Relaxed structures: Hf on Ga2AsSb(110)

The contact is strained to fit the semiconductor's face, in one or more orientations, and the learned potential PET-MAD chose the terminations. DFT then relaxed each cell, with the semiconductor's middle held.

A periodic cell with two interfaces (As30Ga52Hf61Sb24), relaxed in r2SCAN:
167
Lattice="8.3514 5.9053 0 -8.3514 5.9053 0 -1.2075 -2.1224 40.4127" pbc="T T T"
Sb -2.088 1.476 1.044
Sb 2.088 1.476 1.044
Ga -4.176 5.803 1.044
Ga 0 5.803 1.044
Ga 4.176 5.803 1.044
Sb -2.088 7.381 1.044
Sb 2.088 7.381 1.044
Ga 0 11.708 1.044
Ga -2.088 3.055 3.132
Ga 2.088 3.055 3.132
As -4.176 4.429 3.132
As 0 4.429 3.132
As 4.176 4.429 3.132
Ga -2.088 8.96 3.132
Ga 2.088 8.96 3.132
As 0 10.334 3.132
Ga 0 -0.103 5.22
Sb -2.088 1.476 5.22
Sb 2.088 1.476 5.22
Ga -4.176 5.803 5.22
Ga 0 5.803 5.22
Ga 4.176 5.803 5.22
Sb -2.088 7.381 5.22
Sb 2.088 7.381 5.22
As -4.204 4.299 7.189
As -0.041 4.359 7.197
Ga 2.067 3.081 7.329
As 4.162 4.453 7.313
Ga -2.099 9.037 7.254
As 0.026 10.329 7.271
Ga 2.049 8.856 7.412
Ga -2.098 2.895 7.453
Ga -4.33 5.913 8.968
Ga 0.073 5.741 9.16
Ga -0.13 -0.069 9.289
Sb -2.125 7.361 9.266
Ga 4.328 5.804 9.414
Sb 2.017 1.669 9.601
Sb 2.175 7.392 9.647
Sb -2.066 1.649 9.777
As -0.07 9.927 11.085
As -0.183 4.382 11.229
As -4.806 4.998 11.226
As 4.446 4.326 11.498
Hf -3.98 7.518 11.537
Hf -0.376 7.206 11.556
Hf 2.167 8.882 12.214
Hf -7.18 6.117 12.291
Hf 2.038 3.889 12.609
As -3.692 2.637 13.123
Hf -1.682 9.911 13.165
Hf 4.36 6.056 13.55
Ga 1.565 6.556 13.458
As -1.074 0.878 13.557
Ga -2.192 7.171 13.571
Ga 2.87 1.605 13.809
Hf -0.743 4.74 13.776
Hf -4.076 5.085 13.776
Ga -7.037 4.314 14.534
Hf 0.729 2.262 15.336
Hf -0.215 8.002 15.262
Hf -2.351 2.544 15.45
Hf 2.982 8.161 15.49
Hf -3.699 8.586 15.49
Hf 1.539 5.336 15.84
Hf -0.893 -0.486 15.915
Hf -2.386 5.702 16.155
Hf -5.515 6.025 16.28
Hf 4.465 5.557 16.45
Hf -0.544 3.803 17.732
Hf 1.123 9.652 17.685
Hf 2.697 3.453 17.836
Hf -3.978 3.706 17.855
Hf -2.107 9.567 17.982
Hf -2.171 1.078 18.308
Hf -0.5 6.956 18.302
Hf 0.911 0.973 18.404
Hf -3.765 6.993 18.432
Hf 2.614 6.984 18.353
Hf -2.239 5.007 20.143
Hf 4.477 5.051 20.105
Hf -5.46 4.975 20.187
Hf 1.063 5.035 20.172
Hf -0.7 -0.832 20.274
Hf -0.659 2.399 20.647
Hf 1.002 8.353 20.607
Hf -3.866 2.282 20.734
Hf 2.831 2.503 20.687
Hf -2.209 8.28 20.776
Hf 1.169 0.61 22.174
Hf -0.503 6.33 22.422
Hf 2.585 6.483 22.397
Hf -4.037 6.347 22.454
Hf -1.997 0.422 22.697
Hf -2.44 3.694 22.945
Hf 1.073 3.741 23.128
Hf 4.604 3.701 23.057
Hf -5.745 3.898 23.349
Hf -0.509 9.193 23.307
As 0.194 -0.309 24.469
Hf -3.865 1.551 24.688
Ga 2.968 5.188 24.766
As -0.826 4.931 24.883
Hf -5.699 6.904 24.868
Hf -2.42 7.359 24.869
Hf -0.876 2.161 25.153
Hf 1.086 7.049 25.183
Hf -3.684 4.553 25.494
Hf 6.159 4.853 25.609
As 3.997 3.188 25.837
Hf -6.753 4.258 26.392
Hf 1.218 3.878 26.561
As -0.664 8.611 26.576
Ga -5.202 2.153 27.077
Ga -2.683 1.56 27.193
Ga -4.112 6.678 27.206
Sb 1.103 1.213 27.379
Hf -1.217 5.966 27.353
Hf 3.812 5.312 27.508
Ga -1.117 3.25 28.407
Sb 1.36 6.139 28.449
Hf -2.593 8.567 28.45
Ga 3.025 2.843 28.668
Sb -2.087 -0.444 28.972
Ga -5.606 3.654 29.034
Sb -3.259 5.062 29.182
Ga -7.656 5.219 29.197
As -1.105 2.439 30.943
As -1.266 8.304 30.932
Ga -3.148 1.027 31.028
Ga 0.829 6.947 30.995
Ga 0.845 0.879 31.064
As 2.941 2.226 31.106
As -5.36 2.311 31.086
Ga -3.285 6.86 31.186
Sb 0.886 5.288 33.045
Ga -5.389 3.69 33.15
Ga -1.161 3.678 33.097
Ga 2.966 3.699 33.101
Sb 5.057 5.28 33.076
Ga -1.24 9.568 33.099
Sb -7.499 5.223 33.151
Sb -3.27 5.207 33.172
Ga -3.295 0.933 35.193
Ga 0.88 0.933 35.193
As -5.383 2.307 35.193
As -1.208 2.307 35.193
As 2.968 2.307 35.193
Ga -3.295 6.838 35.193
Ga 0.88 6.838 35.193
As -1.208 8.212 35.193
Ga -5.383 3.68 37.281
Ga -1.208 3.68 37.281
Ga 2.968 3.68 37.281
Sb -7.471 5.259 37.281
Sb -3.295 5.259 37.281
Sb 0.88 5.259 37.281
Sb 5.056 5.259 37.281
Ga -1.208 9.586 37.281
Ga -3.295 0.933 39.369
Ga 0.88 0.933 39.369
As -5.383 2.307 39.369
As -1.208 2.307 39.369
As 2.968 2.307 39.369
Ga -3.295 6.838 39.369
Ga 0.88 6.838 39.369
As -1.208 8.212 39.369

A periodic cell with two interfaces (As23Ga38Hf44Sb19), relaxed in r2SCAN:
124
Lattice="4.1757 5.9053 0 -8.3514 5.9053 0 -1.1601 5.1868 39.5196" pbc="T T T"
Ga -4.176 5.803 1.044
Ga 0 5.803 1.044
Sb -6.264 7.381 1.044
Sb -2.088 7.381 1.044
Sb 2.088 7.381 1.044
Ga -4.176 11.708 1.044
Ga -2.088 3.055 3.132
As -4.176 4.429 3.132
As 0 4.429 3.132
Ga -6.264 8.96 3.132
Ga -2.088 8.96 3.132
As -4.176 10.334 3.132
Ga -4.176 5.803 5.22
Ga 0 5.803 5.22
Sb -6.264 7.381 5.22
Sb -2.088 7.381 5.22
Sb 2.088 7.381 5.22
Ga -4.176 11.708 5.22
As -4.246 4.335 7.185
Ga -6.305 9.025 7.228
As -0.019 4.457 7.253
As -4.177 10.311 7.314
Ga -2.079 3.045 7.362
Ga -2.131 8.818 7.443
Ga -4.299 5.874 9.026
Ga 0.321 5.393 9.508
Sb -6.437 7.71 9.524
Ga -4.438 11.424 9.515
Sb -2.041 7.144 9.629
Sb 2.031 7.562 9.598
Sb -1.562 10.503 10.898
Hf -4.387 7.181 11.547
Hf -6.155 9.925 11.558
Hf -3.665 12.331 11.994
Hf -0.46 5.86 12.125
Hf 1.631 8.775 12.171
Ga -1.113 8.464 12.541
As 0.097 3.185 12.835
As -2.982 5.393 12.769
As -3.86 9.385 12.808
Ga 2.066 6.243 13.108
Hf -1.214 10.841 14.042
Hf -5.995 7.946 14.333
Hf -2.846 7.486 14.496
Hf 0.186 7.771 14.814
Hf 3.332 7.822 14.941
Hf -4.47 10.763 14.933
Hf -2.219 4.528 15.14
Hf 0.805 4.684 15.112
Hf -4.274 6.23 16.8
Hf -3.12 12.421 16.984
Hf -2.645 9.267 17.124
Hf 2.092 6.447 17.218
Hf -1.148 6.499 17.233
Hf -5.779 9.147 17.248
Hf -0.622 3.307 17.585
Hf 0.446 9.133 17.587
Hf -4.422 10.884 19.357
Hf -1.399 10.922 19.403
Hf 0.755 5.055 19.568
Hf -4.072 7.819 19.576
Hf -2.395 5.12 19.697
Hf -7.186 7.787 19.73
Hf 2.07 7.739 19.961
Hf -1.027 7.772 20.053
Hf -0.639 3.53 21.814
Hf -5.958 9.645 21.775
Hf 0.389 9.73 21.894
Hf -5.453 6.481 21.969
Hf -2.806 9.702 22.068
Hf -4.465 12.372 22.197
Hf 0.693 6.142 22.453
Hf -2.545 6.472 22.605
As -0.792 8.222 23.585
As -4.548 8.332 23.668
Ga -1.46 4.558 24.309
Hf -7.458 8.429 24.342
Ga -2.363 11.669 24.399
Hf 1.988 7.811 24.532
Hf -5.001 10.807 24.716
Hf 0.056 10.425 25.107
Ga -7.593 11.22 25.153
Hf -1.228 7.004 25.853
Hf -4.789 7.4 26.089
Sb -2.707 9.581 26.189
As -4.723 12.831 26.554
As -6.524 9.362 26.738
As 0.803 8.506 26.879
Hf -0.997 3.829 27.107
Sb -3.07 5.995 27.945
Ga -1.447 11.033 28.022
Ga -2.807 13.107 28.081
Ga -5.765 11.191 28.264
Sb 0.152 6.336 28.511
Ga -3.28 8.175 29.984
As 2.967 9.534 30.009
As -1.259 9.663 30.114
As -5.329 9.656 30.202
Ga -3.279 14.165 30.166
Ga 0.822 8.292 30.25
Ga -1.192 5.01 32.132
Sb -3.255 6.651 32.155
Ga -1.187 10.993 32.233
Sb -3.239 12.587 32.239
Ga -5.303 11.012 32.267
Sb -7.454 12.517 32.256
Ga -3.248 8.242 34.3
Ga 0.928 8.242 34.3
As -5.336 9.616 34.3
As -1.16 9.616 34.3
Ga -3.248 14.147 34.3
As -5.336 15.521 34.3
Ga -1.16 5.084 36.388
Sb -3.248 6.663 36.388
Ga -5.336 10.989 36.388
Ga -1.16 10.989 36.388
Sb -7.424 12.568 36.388
Sb -3.248 12.568 36.388
Ga -3.248 8.242 38.476
Ga 0.928 8.242 38.476
As -5.336 9.616 38.476
As -1.16 9.616 38.476
Ga -3.248 14.147 38.476
As -5.336 15.521 38.476

A periodic cell with two interfaces (As23Ga39Hf47Sb19), relaxed in r2SCAN:
128
Lattice="4.1757 5.9053 0 -8.3514 5.9053 0 -3.4903 -0.4036 41.127" pbc="T T T"
Sb -2.088 1.476 1.044
Ga -4.176 5.803 1.044
Ga 0 5.803 1.044
Sb -6.264 7.381 1.044
Sb -2.088 7.381 1.044
Ga -4.176 11.708 1.044
Ga -2.088 3.055 3.132
As -4.176 4.429 3.132
As 0 4.429 3.132
Ga -6.264 8.96 3.132
Ga -2.088 8.96 3.132
As -4.176 10.334 3.132
Sb -2.088 1.476 5.22
Ga -8.351 5.803 5.22
Ga -4.176 5.803 5.22
Ga 0 5.803 5.22
Sb -6.264 7.381 5.22
Sb -2.088 7.381 5.22
As -4.219 4.387 7.227
As 0.027 4.41 7.241
Ga -2.089 3.087 7.277
As -4.147 10.332 7.312
Ga -6.222 8.927 7.395
Ga -2.095 8.888 7.353
Ga 0.027 5.883 9.191
Ga -8.411 5.966 9.231
Ga -4.213 5.63 9.328
Sb -2.342 1.845 9.541
Sb -2.208 7.378 9.603
Sb -6.077 7.548 9.759
As -4.258 3.771 11.014
As 0.667 4.299 11.07
Hf -0.301 1.656 11.412
Hf -1.837 5.16 11.549
As -3.972 10.803 11.855
Hf -5.65 5.781 12.203
Hf -2.36 8.667 12.266
Hf -5.673 8.897 12.496
Hf 1.807 5.864 13.16
Hf -3.029 2.997 13.307
Ga -0.176 3.607 13.391
As -0.769 6.881 13.396
Ga -3.503 6.068 13.629
Ga -7.297 7.245 13.753
Hf -7.887 4.794 14.863
Hf -1.508 4.923 15.323
Hf -0.896 1.81 15.422
Hf -2.423 7.981 15.423
Hf 1.661 4.11 15.517
Hf -5.36 7.179 15.523
Hf -4.645 4.281 15.618
Hf 0.527 7.125 15.828
Hf -4.429 9.072 17.616
Hf -1.455 0.159 17.781
Hf -2.372 3.103 17.814
Hf -3.416 6.098 17.753
Hf -6.461 5.324 17.933
Hf -7.473 8.251 17.944
Hf -0.232 5.278 18.165
Hf -1.202 8.27 18.155
Hf -4.261 4.247 20.148
Hf -5.28 7.23 20.06
Hf -6.333 10.103 20.083
Hf -3.209 1.293 20.295
Hf -8.308 6.453 20.386
Hf -3.092 9.379 20.426
Hf -1.006 3.408 20.481
Hf -2.056 6.423 20.586
Hf -6.149 5.46 22.325
Hf 0.247 5.214 22.438
Hf -7.093 8.379 22.559
Hf -5.072 2.323 22.76
Hf -4.752 10.621 22.751
Hf -2.737 4.456 22.905
Hf -4.01 7.614 22.949
Hf -1.64 1.595 23.27
Ga -4.725 5.336 24.609
As 0.476 6.345 24.77
Hf -6.805 3.616 25.063
Hf -7.341 6.745 25.065
Hf -2.156 6.455 25.222
Hf -0.562 3.624 25.277
Hf -5.85 10.264 25.444
Hf -3.607 3.045 25.561
Sb -4.656 7.727 26.045
Ga -1.533 1.207 26.389
As -7.807 5.059 27.144
As -2.301 4.696 27.278
Ga -5.497 2.475 27.398
Hf -5.062 5.273 27.428
Hf 0.189 5.978 27.448
As -7.225 9.379 27.559
Sb -5.724 7.331 29.344
Sb -1.561 1.217 29.375
Ga -3.507 5.405 29.737
Ga -7.767 5.633 29.658
Sb -1.436 7.05 29.72
Ga 0.795 5.205 29.923
Ga -1.475 2.579 31.655
Ga -5.517 2.767 31.743
As -7.644 4.089 31.673
Ga -5.499 8.543 31.694
As -3.442 4.078 31.823
As -7.67 9.793 31.906
Ga -7.664 5.4 33.801
Sb -9.754 6.968 33.804
Sb -5.552 6.97 33.798
Sb -1.386 7.024 33.799
Ga -3.45 5.427 33.874
Ga 0.681 5.412 33.866
Ga -5.578 2.651 35.907
Ga -1.402 2.651 35.907
As -7.666 4.026 35.907
As -3.49 4.026 35.907
Ga -5.578 8.557 35.907
As -7.666 9.931 35.907
Ga -7.666 5.399 37.995
Ga -3.49 5.399 37.995
Ga 0.685 5.399 37.995
Sb -9.754 6.978 37.995
Sb -5.578 6.978 37.995
Sb -1.402 6.978 37.995
Ga -5.578 2.651 40.083
Ga -1.402 2.651 40.083
As -7.666 4.026 40.083
As -3.49 4.026 40.083
Ga -5.578 8.557 40.083
As -7.666 9.931 40.083

A periodic cell with two interfaces (As15Ga25Hf29Sb12), relaxed in r2SCAN:
81
Lattice="0 5.9053 0 -8.3514 0 0 -2.0997 -1.9031 38.8246" pbc="T T T"
Sb -6.264 1.476 1.044
Sb -2.088 1.476 1.044
Ga -8.351 5.803 1.044
Ga -4.176 5.803 1.044
Ga -6.264 3.055 3.132
Ga -2.088 3.055 3.132
As -8.351 4.429 3.132
As -4.176 4.429 3.132
Ga -8.351 -0.103 5.22
Ga -4.176 -0.103 5.22
Sb -6.264 1.476 5.22
Sb -2.088 1.476 5.22
As -8.216 4.384 7.231
Ga -2.002 3.156 7.285
As -4.186 4.375 7.277
Ga -6.278 2.746 7.57
Ga -4.426 0.123 9.083
Ga -7.778 -0.003 9.159
Sb -1.899 1.429 9.251
Hf -4.538 2.825 9.766
Sb -7.08 3.009 11.221
Ga -3.633 4.823 11.297
Hf -6.119 0.118 11.436
Hf -1.645 3.068 11.633
As -8.812 -0.248 11.806
As -3.739 1.381 12.28
Hf -5.069 3.414 13.387
Hf -2.281 -0.524 13.716
Hf -7.978 1.486 13.653
Hf -7.751 4.452 14.17
Hf -5.233 0.457 14.466
Hf -2.417 2.422 14.569
Hf -9.228 0.435 16.273
Hf -6.453 2.557 16.305
Hf -3.789 4.43 16.306
Hf -0.945 3.421 17.077
Hf -6.486 -0.438 17.172
Hf -3.697 1.488 17.204
Hf -2.326 -0.521 18.999
Hf -7.919 1.384 19.008
Hf -5.104 3.542 19.088
Hf -5.074 0.64 19.939
Hf -2.332 2.462 19.855
Hf -7.952 4.271 19.905
Hf -9.237 0.591 21.628
Hf -3.666 4.499 21.634
Hf -6.584 2.359 22.066
Hf -6.545 -0.606 22.396
Hf -3.667 1.608 22.83
Hf -9.218 3.553 22.791
As -2.333 -0.415 23.791
As -5.818 0.996 24.416
Hf -8.508 0.924 24.534
Ga -7.212 3.712 24.666
Hf -4.384 4.058 24.755
As -2.082 2.566 25.304
Ga -4.383 1.761 26.285
Ga -6.308 3.79 27.126
Sb -8.288 -0.285 27.167
Ga -1.936 3.957 27.402
Sb -4.163 -0.527 27.483
Ga -8.362 1.123 29.38
As -2.089 2.518 29.437
As -6.303 2.55 29.357
Ga -4.217 1.196 29.53
Sb -4.201 -0.451 31.547
Sb -8.367 -0.419 31.495
Ga -6.302 3.888 31.495
Ga -2.092 3.897 31.521
Ga -8.363 1.152 33.605
Ga -4.188 1.152 33.605
As -6.275 2.526 33.605
As -2.1 2.526 33.605
Sb -8.363 -0.427 35.693
Sb -4.188 -0.427 35.693
Ga -6.275 3.9 35.693
Ga -2.1 3.9 35.693
Ga -8.363 1.152 37.781
Ga -4.188 1.152 37.781
As -6.275 2.526 37.781
As -2.1 2.526 37.781
